Relaxed structures: P6/mmm NdGa2(10-11) on P42/mnm TiO2(110)

3 cells of NdGa2(10-11) on 4 of TiO2(110), with [01-1-1] along [1-12]; the film is strained by +4.8% and +2.2% in the plane and −2.1% along its normal. The learned potential PET-MAD placed the film on the substrate, for up to three pairs of terminations. DFT then relaxed up to 6 Å on each side of the interface, with the rest of the substrate held and the rest of the film rigid, and the same atoms of each slab alone.

The interface (30 Ga, 15 Nd, 96 O and 48 Ti atoms), relaxed in r2SCAN+rVV10:
189
Lattice="5.9148 6.4877 0 -5.9148 6.4877 0 0 0 46.08" pbc="T T F"
O -5.905 6.484 7.048
O -2.947 6.484 7.048
O 0.01 6.484 7.048
O 2.967 6.484 7.048
Ti -4.418 6.491 8.109
Ti -1.461 6.491 8.109
Ti 1.497 6.491 8.109
Ti 4.454 6.491 8.109
O -1.474 2.026 8.175
O 1.484 2.026 8.175
O -1.473 4.46 8.181
O 1.485 4.46 8.181
O -1.474 8.514 8.175
O 1.484 8.514 8.175
O -1.473 10.948 8.181
O 1.485 10.948 8.181
Ti -2.954 3.245 8.503
Ti 0.004 3.245 8.503
Ti -2.954 9.732 8.503
Ti 0.003 9.732 8.503
O 0 0.003 9.586
O -2.957 6.491 9.586
O 0 6.491 9.586
O 2.958 6.491 9.586
O 0 3.242 10.3
O -2.957 9.73 10.3
O 0 9.73 10.3
O 2.957 9.73 10.3
Ti -5.903 6.487 11.438
Ti -2.946 6.487 11.438
Ti 0.012 6.487 11.438
Ti 2.969 6.487 11.438
O -4.437 5.187 11.546
O -1.48 5.187 11.546
O 1.478 5.187 11.546
O 4.435 5.187 11.546
O -4.437 7.786 11.547
O -1.479 7.786 11.547
O 1.478 7.786 11.547
O 4.436 7.786 11.547
Ti -1.479 3.243 11.658
Ti 1.478 3.243 11.658
Ti -1.479 9.731 11.658
Ti 1.478 9.731 11.658
O -2.957 3.244 12.834
O 0 3.244 12.834
O 2.957 3.244 12.834
O 0 9.732 12.834
O 0 0 13.538
O -2.957 6.488 13.538
O 0 6.488 13.538
O 2.957 6.488 13.538
O -1.479 1.974 14.808
O 1.479 1.974 14.808
Ti -2.957 3.244 14.808
Ti 0 3.244 14.808
Ti 2.957 3.244 14.808
O -1.479 4.514 14.808
O 1.479 4.514 14.808
Ti -4.436 6.488 14.808
Ti -1.479 6.488 14.808
Ti 1.479 6.488 14.808
Ti 4.436 6.488 14.808
O -1.479 8.462 14.808
O 1.479 8.462 14.808
Ti 0 9.732 14.808
O -1.479 11.001 14.808
O 1.479 11.001 14.808
O 0 0 16.078
O -2.957 6.488 16.078
O 0 6.488 16.078
O 2.957 6.488 16.078
O -2.957 3.244 16.782
O 0 3.244 16.782
O 2.957 3.244 16.782
O 0 9.732 16.782
Ti 0 0 18.052
Ti -1.479 3.244 18.052
Ti 1.479 3.244 18.052
O -4.436 5.218 18.052
O -1.479 5.218 18.052
O 1.479 5.218 18.052
O 4.436 5.218 18.052
Ti -2.957 6.488 18.052
Ti 0 6.488 18.052
Ti 2.957 6.488 18.052
O -4.436 7.758 18.052
O -1.479 7.758 18.052
O 1.479 7.758 18.052
O 4.436 7.758 18.052
Ti -1.479 9.732 18.052
Ti 1.479 9.732 18.052
O -2.957 3.244 19.322
O 0 3.244 19.322
O 2.957 3.244 19.322
O 0 9.732 19.322
O 0 0 20.026
O -2.957 6.488 20.026
O 0 6.488 20.026
O 2.957 6.488 20.026
Ti -4.464 6.487 21.191
Ti -1.448 6.487 21.216
O -1.48 1.965 21.33
O 1.478 1.966 21.284
Ti -2.959 3.247 21.298
Ti 0.002 3.242 21.264
O -1.474 4.527 21.324
O 1.476 4.516 21.309
Ti 1.52 6.487 21.299
Ti 4.394 6.487 21.305
O -1.474 8.448 21.325
O 1.476 8.459 21.31
Ti -2.959 9.727 21.298
Ti 0.002 9.733 21.264
O -1.48 11.009 21.329
O 1.478 11.008 21.284
O -5.865 6.487 22.593
O -2.997 6.487 22.582
O 0.026 6.487 22.635
O 2.921 6.487 22.626
O 0.037 3.215 23.288
O -2.991 3.289 23.298
O -2.991 9.683 23.298
O 0.037 9.757 23.289
Ti -2.933 6.486 24.361
Ti 5.793 6.486 24.415
Ti 1.483 3.123 24.503
O 4.418 5.193 24.526
Ti -0.036 6.486 24.467
O 4.418 7.779 24.525
Ti 1.483 9.85 24.504
Ti -1.416 3.223 24.617
O -1.506 5.232 24.616
Ti 2.887 6.486 24.605
O -1.506 7.741 24.616
Ti -1.416 9.749 24.617
O 1.456 5.203 24.911
O -4.453 5.286 24.918
O -4.453 7.687 24.917
O 1.456 7.769 24.911
O -0.007 3.245 25.844
O -0.007 9.727 25.844
O -2.936 3.277 25.902
O -2.936 9.694 25.902
Ga 3.922 6.485 27.207
Nd 1.402 4.438 27.394
Nd 1.402 8.532 27.394
Ga -2.378 4.323 27.479
Nd -4.624 6.484 27.499
Ga -2.378 8.646 27.479
Ga -1.037 6.485 27.721
Ga -1.24 2.114 28.276
Ga -1.24 10.854 28.277
Ga 0.648 2.173 29.82
Ga 0.648 10.796 29.82
Ga 0.41 6.484 29.872
Nd -1.984 4.351 30.339
Nd -1.984 8.618 30.339
Nd 3.893 6.484 30.425
Ga 1.354 4.356 30.772
Ga -4.61 6.484 30.824
Ga 1.354 8.613 30.772
Ga 3.019 4.322 32.613
Ga -2.896 6.484 32.613
Ga 3.019 8.647 32.613
Nd 0.477 2.159 33.068
Nd 0.477 6.484 33.068
Nd 0.477 10.809 33.068
Ga -2.065 4.322 33.523
Ga 3.85 6.484 33.523
Ga -2.065 8.647 33.523
Ga -0.476 4.322 35.449
Ga 5.438 6.484 35.449
Ga -0.476 8.647 35.449
Nd 2.905 4.322 35.792
Nd -3.01 6.484 35.792
Nd 2.905 8.647 35.792
Ga 0.358 2.16 36.415
Ga 0.358 6.485 36.415
Ga 0.358 10.81 36.415
Ga -3.769 4.318 38.262
Ga 2.146 6.481 38.262
Ga -3.769 8.643 38.262
Nd -0.426 4.321 38.64
Nd 5.489 6.484 38.64
Nd -0.426 8.646 38.64
Ga 3.249 4.319 38.913
Ga -2.666 6.482 38.913
Ga 3.249 8.644 38.913

The strained slab of P6/mmm NdGa2(10-11) alone (30 Ga and 15 Nd atoms), relaxed in r2SCAN+rVV10:
45
Lattice="5.9148 6.4877 0 -5.9148 6.4877 0 0 0 25.6" pbc="T T F"
Ga -2.255 4.319 7.025
Ga 3.659 6.482 7.024
Ga -2.256 8.645 7.024
Nd 1.459 4.32 7.342
Nd -4.456 6.482 7.342
Nd 1.459 8.645 7.342
Ga -1.143 2.157 7.701
Ga -1.143 6.482 7.701
Ga -1.143 10.807 7.701
Ga 0.57 2.158 9.562
Ga 0.57 6.483 9.562
Ga 0.568 10.808 9.564
Nd -1.932 4.321 10.097
Nd 3.983 6.482 10.097
Nd -1.932 8.645 10.097
Ga 1.378 4.32 10.512
Ga -4.534 6.483 10.51
Ga 1.381 8.646 10.509
Ga 3.021 4.321 12.344
Ga -2.894 6.483 12.344
Ga 3.021 8.646 12.344
Nd 0.479 2.158 12.799
Nd 0.479 6.483 12.799
Nd 0.479 10.809 12.799
Ga -2.063 4.321 13.254
Ga 3.852 6.483 13.254
Ga -2.063 8.646 13.254
Ga -0.474 4.321 15.18
Ga 5.441 6.484 15.18
Ga -0.474 8.646 15.18
Nd 2.907 4.321 15.523
Nd -3.008 6.484 15.523
Nd 2.907 8.646 15.523
Ga 0.361 2.159 16.147
Ga 0.361 6.484 16.147
Ga 0.361 10.809 16.147
Ga -3.767 4.317 17.994
Ga 2.148 6.48 17.994
Ga -3.767 8.643 17.994
Nd -0.424 4.32 18.372
Nd 5.491 6.483 18.372
Nd -0.424 8.645 18.372
Ga 3.251 4.318 18.644
Ga -2.664 6.481 18.644
Ga 3.251 8.643 18.644
